Relaxed structures: I-42d MgSiAs2(101) on P63/mmc InGaO3(11-20)

2 cells of MgSiAs2(101) on 1 of InGaO3(11-20), with [010] along [1-100]; the film is strained by −1.4% and −2.5% in the plane and +1.5% along its normal. The learned potential PET-MAD placed the film on the substrate, for up to three pairs of terminations. DFT then relaxed up to 6 Å on each side of the interface, with the rest of the substrate held and the rest of the film rigid, and the same atoms of each slab alone.

The interface (40 As, 22 Ga, 22 In, 20 Mg, 66 O and 20 Si atoms), relaxed in r2SCAN+rVV10:
190
Lattice="5.753 0 0 0 12.0271 0 0 0 57.6" pbc="T T F"
O 3.847 4.84 6.917
O 1.907 10.853 6.92
O 4.141 1.071 6.965
O 0.245 3.335 7.023
O 1.613 7.084 6.965
O 5.511 9.346 7.022
In 0.028 5.654 7.121
In 5.726 11.667 7.121
Ga 4.187 2.96 7.198
Ga 1.568 8.974 7.197
In 2.872 0.064 8.541
In 2.881 6.08 8.54
O 0.965 1.006 8.561
O 4.788 7.021 8.56
O 2.98 2.9 8.666
Ga 1.085 2.981 8.652
O 2.774 8.911 8.666
Ga 4.669 8.995 8.651
O 1.109 4.961 8.826
O 4.646 10.973 8.825
In 5.741 0.053 10.332
O 3.823 1.057 10.336
O 0.05 2.939 10.286
Ga 3.882 3.018 10.347
O 3.876 4.973 10.281
In 0.012 6.068 10.331
O 1.93 7.071 10.336
Ga 1.872 9.032 10.347
O 5.703 8.95 10.286
O 1.877 10.986 10.282
In 2.877 0 11.969
O 0.959 1.052 11.969
Ga 0.959 3.007 11.969
O 2.877 3.007 11.969
O 0.959 4.962 11.969
In 2.877 6.014 11.969
O 4.794 7.065 11.969
O 2.877 9.02 11.969
Ga 4.794 9.02 11.969
O 4.794 10.976 11.969
In 0 0 13.63
O 3.835 1.052 13.63
O 0 3.007 13.63
Ga 3.835 3.007 13.63
O 3.835 4.962 13.63
In 0 6.014 13.63
O 1.918 7.065 13.63
O 0 9.02 13.63
Ga 1.918 9.02 13.63
O 1.918 10.976 13.63
In 2.877 0 15.29
O 0.959 1.052 15.29
Ga 0.959 3.007 15.29
O 2.877 3.007 15.29
O 0.959 4.962 15.29
In 2.877 6.014 15.29
O 4.794 7.065 15.29
O 2.877 9.02 15.29
Ga 4.794 9.02 15.29
O 4.794 10.976 15.29
In 0 0 16.951
O 3.835 1.052 16.951
O 0 3.007 16.951
Ga 3.835 3.007 16.951
O 3.835 4.962 16.951
In 0 6.014 16.951
O 1.918 7.065 16.951
O 0 9.02 16.951
Ga 1.918 9.02 16.951
O 1.918 10.976 16.951
In 2.877 0 18.612
O 0.959 1.052 18.612
Ga 0.959 3.007 18.612
O 2.877 3.007 18.612
O 0.959 4.962 18.612
In 2.877 6.014 18.612
O 4.794 7.065 18.612
O 2.877 9.02 18.612
Ga 4.794 9.02 18.612
O 4.794 10.976 18.612
In 5.742 0.022 20.224
O 3.842 1.081 20.21
Ga 3.857 3.05 20.247
O 1.925 7.1 20.238
O 0.019 2.985 20.271
O 3.835 4.988 20.323
In 5.751 6.05 20.25
Ga 1.889 9.03 20.325
O 5.722 8.963 20.283
O 1.904 10.962 20.315
O 4.635 10.936 21.709
O 1.075 4.989 21.797
In 2.888 0.108 21.892
O 2.918 2.848 21.918
Ga 0.998 3.017 21.922
O 0.93 1.023 21.957
In 2.832 6.219 21.978
O 4.83 7.053 22.001
Ga 4.724 8.993 21.96
O 2.767 8.824 22.116
In 0.053 11.624 23.378
Ga 3.977 2.93 23.473
O 0.021 3.347 23.479
In 5.671 5.692 23.497
O 5.73 9.425 23.486
O 4.166 0.899 23.589
O 3.701 5.027 23.602
O 2.054 11.09 23.674
O 1.617 6.9 23.817
Ga 1.749 8.975 23.861
Mg 3.012 0.142 24.951
Mg 2.602 5.753 25.115
As 2.939 3.1 25.616
As 4.207 7.499 26.052
As 1.103 1.501 26.281
Si 2.493 9.038 26.341
Si 4.998 3.064 26.889
As 0.643 4.982 27.046
As 3.77 10.992 27.115
Si 5.322 6.851 27.954
Si 2.464 0.675 28.126
As 1.216 8.487 28.32
As 3.794 2.475 28.768
Mg 2.304 4.59 29.157
Mg 5.325 10.316 29.172
As 4.152 6.29 29.934
As 1.18 0.163 29.996
Mg 5.386 2.14 30.598
Mg 2.51 8.153 30.598
As 1.099 4.084 31.455
As 3.976 10.098 31.455
Si 5.4 5.85 31.907
Si 2.523 11.864 31.907
As 3.782 1.687 32.575
As 0.906 7.7 32.575
Si 2.521 3.54 33.234
Si 5.398 9.554 33.234
As 3.979 5.303 33.687
As 1.102 11.316 33.687
Mg 5.389 1.231 34.548
Mg 2.513 7.245 34.548
As 1.295 3.097 35.193
As 4.172 9.111 35.193
Mg 5.386 4.957 35.841
Mg 2.51 10.97 35.841
As 3.976 0.888 36.698
As 1.099 6.901 36.698
Si 2.523 2.654 37.15
Si 5.4 8.667 37.15
As 3.782 4.504 37.818
As 0.906 10.518 37.818
Si 5.398 0.344 38.478
Si 2.521 6.357 38.478
As 1.102 2.106 38.93
As 3.979 8.12 38.93
Mg 5.389 4.048 39.791
Mg 2.513 10.062 39.791
As 1.295 5.914 40.436
As 4.172 11.928 40.436
Mg 2.51 1.76 41.084
Mg 5.386 7.774 41.084
As 3.976 3.705 41.941
As 1.099 9.718 41.941
Si 2.523 5.471 42.393
Si 5.4 11.484 42.393
As 0.906 1.307 43.061
As 3.782 7.321 43.061
Si 5.398 3.161 43.721
Si 2.521 9.174 43.721
As 1.102 4.923 44.173
As 3.979 10.937 44.173
Mg 2.513 0.852 45.034
Mg 5.389 6.865 45.034
As 4.183 2.739 45.712
As 1.265 8.738 45.713
Mg 2.543 4.657 46.286
Mg 5.213 10.498 46.431
As 1.111 0.435 47.062
As 4.017 6.58 47.184
Si 5.532 2.248 47.594
Si 2.391 8.179 47.747
As 1.007 4.137 48.332
As 3.53 10.098 48.526
Si 2.309 0.081 49.022
Si 5.272 5.897 49.097
As 4.283 1.558 49.535
Mg 3.351 4.176 49.639
As 1.173 7.535 49.695
Mg 5.721 9.876 49.881
As 0.531 0.336 50.683

The strained slab of I-42d MgSiAs2(101) alone (40 As, 20 Mg and 20 Si atoms), relaxed in r2SCAN+rVV10:
80
Lattice="5.753 0 0 0 12.0271 0 0 0 40.32" pbc="T T F"
As 3.363 2.711 7.319
Mg 2.787 5.215 8.057
As 3.992 7.534 8.285
Mg 0.415 10.882 8.262
As 1.37 1.486 8.454
Si 2.357 9.194 8.883
Si 5.142 2.962 8.986
As 0.627 4.959 9.434
As 3.877 10.935 9.644
Si 5.228 6.882 10.215
Si 2.633 0.771 10.392
As 1.123 8.443 10.795
As 3.946 2.585 10.933
Mg 2.296 4.561 11.544
Mg 5.386 10.361 11.69
As 1.27 0.269 12.258
As 4.115 6.31 12.253
Mg 5.356 2.163 12.946
Mg 2.48 8.177 12.946
As 1.069 4.107 13.803
As 3.946 10.121 13.803
Si 5.37 5.873 14.255
Si 2.493 11.887 14.255
As 3.752 1.71 14.923
As 0.875 7.724 14.923
Si 2.491 3.563 15.582
Si 5.367 9.577 15.582
As 3.949 5.326 16.034
As 1.072 11.339 16.034
Mg 5.359 1.254 16.896
Mg 2.483 7.268 16.896
As 1.265 3.12 17.54
As 4.142 9.134 17.54
Mg 5.356 4.98 18.189
Mg 2.48 10.994 18.189
As 3.946 0.911 19.046
As 1.069 6.925 19.046
Si 2.493 2.677 19.498
Si 5.37 8.69 19.498
As 3.752 4.527 20.166
As 0.875 10.541 20.166
Si 5.367 0.367 20.825
Si 2.491 6.38 20.825
As 1.072 2.129 21.277
As 3.949 8.143 21.277
Mg 5.359 4.071 22.139
Mg 2.483 10.085 22.139
As 1.265 5.937 22.783
As 4.142 11.951 22.783
Mg 2.48 1.783 23.432
Mg 5.356 7.797 23.432
As 3.946 3.728 24.289
As 1.069 9.742 24.289
Si 2.493 5.494 24.741
Si 5.37 11.507 24.741
As 0.875 1.331 25.409
As 3.752 7.344 25.409
Si 5.367 3.184 26.068
Si 2.491 9.197 26.068
As 1.072 4.946 26.52
As 3.949 10.96 26.52
Mg 2.483 0.875 27.382
Mg 5.359 6.888 27.382
As 4.153 2.763 28.06
As 1.235 8.761 28.061
Mg 2.513 4.681 28.634
Mg 5.182 10.521 28.779
As 1.081 0.458 29.41
As 3.987 6.603 29.532
Si 5.502 2.272 29.942
Si 2.361 8.203 30.095
As 0.977 4.16 30.68
As 3.5 10.121 30.874
Si 2.279 0.104 31.37
Si 5.242 5.921 31.445
As 4.253 1.581 31.883
Mg 3.321 4.199 31.987
As 1.143 7.559 32.043
Mg 5.691 9.9 32.228
As 0.501 0.359 33.031

The interface (40 As, 22 Ga, 22 In, 20 Mg, 66 O and 20 Si atoms), relaxed in r2SCAN+rVV10:
190
Lattice="5.753 0 0 0 12.0271 0 0 0 57.6" pbc="T T F"
O 4.141 1.071 6.736
O 3.847 4.84 6.687
O 1.613 7.084 6.736
O 1.907 10.853 6.691
O 0.245 3.335 6.794
O 5.511 9.346 6.793
In 0.028 5.654 6.892
In 5.726 11.667 6.892
Ga 4.187 2.96 6.968
Ga 1.568 8.974 6.968
In 2.872 0.064 8.312
O 0.965 1.006 8.332
In 2.881 6.08 8.31
O 4.788 7.021 8.331
O 2.98 2.9 8.437
Ga 1.085 2.981 8.423
O 2.774 8.911 8.436
Ga 4.669 8.995 8.422
O 1.109 4.961 8.597
O 4.646 10.973 8.596
In 5.741 0.053 10.103
O 3.823 1.057 10.107
O 0.05 2.939 10.057
Ga 3.882 3.018 10.118
O 3.876 4.973 10.052
In 0.012 6.068 10.102
O 1.93 7.071 10.107
Ga 1.872 9.032 10.118
O 5.703 8.95 10.057
O 1.877 10.986 10.052
In 2.877 0 11.74
O 0.959 1.052 11.74
Ga 0.959 3.007 11.74
O 2.877 3.007 11.74
O 0.959 4.962 11.74
In 2.877 6.014 11.74
O 4.794 7.065 11.74
O 2.877 9.02 11.74
Ga 4.794 9.02 11.74
O 4.794 10.976 11.74
In 0 0 13.4
O 3.835 1.052 13.4
O 0 3.007 13.4
Ga 3.835 3.007 13.4
O 3.835 4.962 13.4
In 0 6.014 13.4
O 1.918 7.065 13.4
O 0 9.02 13.4
Ga 1.918 9.02 13.4
O 1.918 10.976 13.4
In 2.877 0 15.061
O 0.959 1.052 15.061
Ga 0.959 3.007 15.061
O 2.877 3.007 15.061
O 0.959 4.962 15.061
In 2.877 6.014 15.061
O 4.794 7.065 15.061
O 2.877 9.02 15.061
Ga 4.794 9.02 15.061
O 4.794 10.976 15.061
In 0 0 16.722
O 3.835 1.052 16.722
O 0 3.007 16.722
Ga 3.835 3.007 16.722
O 3.835 4.962 16.722
In 0 6.014 16.722
O 1.918 7.065 16.722
O 0 9.02 16.722
Ga 1.918 9.02 16.722
O 1.918 10.976 16.722
In 2.877 0 18.383
O 0.959 1.052 18.383
Ga 0.959 3.007 18.383
O 2.877 3.007 18.383
O 0.959 4.962 18.383
In 2.877 6.014 18.383
O 4.794 7.065 18.383
O 2.877 9.02 18.383
Ga 4.794 9.02 18.383
O 4.794 10.976 18.383
In 5.742 0.022 19.995
O 3.842 1.081 19.981
O 0.019 2.984 20.042
Ga 3.857 3.049 20.018
In 5.751 6.05 20.021
O 1.926 7.099 20.009
O 3.835 4.988 20.093
Ga 1.889 9.029 20.096
O 5.722 8.963 20.054
O 1.905 10.961 20.086
O 4.635 10.936 21.48
O 1.076 4.989 21.569
In 2.888 0.108 21.663
O 0.93 1.022 21.729
O 2.918 2.847 21.689
Ga 0.998 3.017 21.692
In 2.833 6.219 21.749
Ga 4.725 8.993 21.732
O 4.831 7.054 21.772
O 2.768 8.824 21.887
In 0.054 11.624 23.149
Ga 3.977 2.93 23.243
O 0.022 3.347 23.249
In 5.671 5.692 23.268
O 5.731 9.425 23.257
O 4.166 0.899 23.36
O 3.701 5.026 23.373
O 2.054 11.09 23.445
O 1.617 6.9 23.588
Ga 1.75 8.974 23.631
Mg 3.012 0.142 24.722
Mg 2.603 5.752 24.886
As 2.939 3.099 25.387
As 4.208 7.499 25.823
As 1.103 1.501 26.052
Si 2.494 9.037 26.111
Si 4.999 3.064 26.661
As 0.644 4.982 26.816
As 3.771 10.992 26.886
Si 5.323 6.851 27.725
Si 2.465 0.675 27.897
As 1.216 8.487 28.091
As 3.794 2.475 28.539
Mg 2.305 4.59 28.928
Mg 5.325 10.316 28.943
As 4.152 6.29 29.705
As 1.181 0.162 29.767
Mg 5.387 2.139 30.369
Mg 2.511 8.153 30.369
As 1.1 4.084 31.226
As 3.977 10.097 31.226
Si 5.401 5.85 31.678
Si 2.524 11.863 31.678
As 3.783 1.687 32.346
As 0.906 7.7 32.346
Si 2.522 3.54 33.005
Si 5.398 9.553 33.005
As 3.98 5.302 33.457
As 1.103 11.316 33.457
Mg 5.39 1.231 34.319
Mg 2.514 7.244 34.319
As 1.296 3.097 34.963
As 4.173 9.11 34.963
Mg 5.387 4.956 35.612
Mg 2.511 10.97 35.612
As 3.977 0.887 36.469
As 1.1 6.901 36.469
Si 2.524 2.653 36.921
Si 5.401 8.667 36.921
As 3.783 4.503 37.589
As 0.906 10.517 37.589
Si 5.398 0.343 38.248
Si 2.522 6.357 38.248
As 1.103 2.106 38.7
As 3.98 8.119 38.7
Mg 5.39 4.048 39.562
Mg 2.514 10.061 39.562
As 1.296 5.914 40.206
As 4.173 11.927 40.206
Mg 2.511 1.76 40.855
Mg 5.387 7.773 40.855
As 3.977 3.704 41.712
As 1.1 9.718 41.712
Si 2.524 5.47 42.164
Si 5.401 11.484 42.164
As 0.906 1.307 42.832
As 3.783 7.321 42.832
Si 5.398 3.16 43.491
Si 2.522 9.174 43.491
As 1.103 4.923 43.943
As 3.98 10.936 43.943
Mg 2.514 0.851 44.805
Mg 5.39 6.865 44.805
As 4.142 2.757 45.385
As 1.307 8.741 45.472
Mg 5.425 10.664 46.075
Mg 2.422 4.482 46.208
As 3.906 6.5 46.924
As 1.122 0.585 46.983
Si 5.307 2.322 47.339
Si 2.549 8.356 47.458
As 3.808 10.231 48.059
As 0.912 4.022 48.344
Si 5.683 6.092 48.282
Si 2.558 0.054 48.847
As 3.78 2.051 49.095
As 1.256 7.669 49.32
Mg 0.096 10.021 49.657
Mg 0.366 1.714 50.066
As 1.584 11.697 50.912

The strained slab of I-42d MgSiAs2(101) alone (40 As, 20 Mg and 20 Si atoms), relaxed in r2SCAN+rVV10:
80
Lattice="5.753 0 0 0 12.0271 0 0 0 40.32" pbc="T T F"
As 4.503 3.405 6.836
Mg 3.099 1.451 7.528
Mg 2.941 5.058 8.053
As 4.126 7.379 8.434
As 0.876 0.955 8.653
Si 5.4 2.956 8.928
As 3.774 10.995 9.4
Si 2.795 8.928 9.507
As 0.929 4.806 9.673
Si 5.397 6.655 10.291
Si 2.433 0.679 10.384
As 3.961 2.445 10.776
As 0.983 8.529 10.809
Mg 5.271 10.563 11.549
Mg 2.512 4.383 11.679
As 1.246 0.266 12.343
As 4.153 6.3 12.272
Mg 5.358 2.163 12.946
Mg 2.482 8.177 12.946
As 1.071 4.108 13.803
As 3.947 10.121 13.803
Si 5.372 5.873 14.255
Si 2.495 11.887 14.255
As 3.754 1.71 14.922
As 0.877 7.724 14.922
Si 2.493 3.563 15.582
Si 5.369 9.577 15.582
As 3.951 5.326 16.034
As 1.074 11.34 16.034
Mg 5.361 1.254 16.896
Mg 2.485 7.268 16.896
As 1.267 3.12 17.54
As 4.143 9.134 17.54
Mg 5.358 4.98 18.189
Mg 2.482 10.994 18.189
As 3.947 0.911 19.046
As 1.071 6.925 19.046
Si 2.495 2.677 19.497
Si 5.372 8.69 19.497
As 3.754 4.527 20.165
As 0.877 10.541 20.165
Si 5.369 0.367 20.825
Si 2.493 6.38 20.825
As 1.074 2.13 21.277
As 3.951 8.143 21.277
Mg 5.361 4.071 22.139
Mg 2.485 10.085 22.139
As 1.267 5.937 22.783
As 4.143 11.951 22.783
Mg 2.482 1.784 23.432
Mg 5.358 7.797 23.432
As 3.947 3.728 24.288
As 1.071 9.742 24.288
Si 2.495 5.494 24.74
Si 5.372 11.507 24.74
As 0.877 1.331 25.408
As 3.754 7.344 25.408
Si 5.369 3.184 26.068
Si 2.493 9.197 26.068
As 1.074 4.946 26.52
As 3.951 10.96 26.52
Mg 2.485 0.875 27.382
Mg 5.361 6.888 27.382
As 4.113 2.78 27.962
As 1.278 8.764 28.049
Mg 5.396 10.688 28.652
Mg 2.393 4.505 28.785
As 3.877 6.523 29.501
As 1.093 0.609 29.56
Si 5.278 2.346 29.916
Si 2.52 8.38 30.035
As 3.779 10.255 30.636
As 0.883 4.045 30.921
Si 5.654 6.116 30.859
Si 2.529 0.077 31.423
As 3.751 2.075 31.672
As 1.227 7.693 31.897
Mg 0.067 10.045 32.234
Mg 0.337 1.738 32.643
As 1.555 11.721 33.489
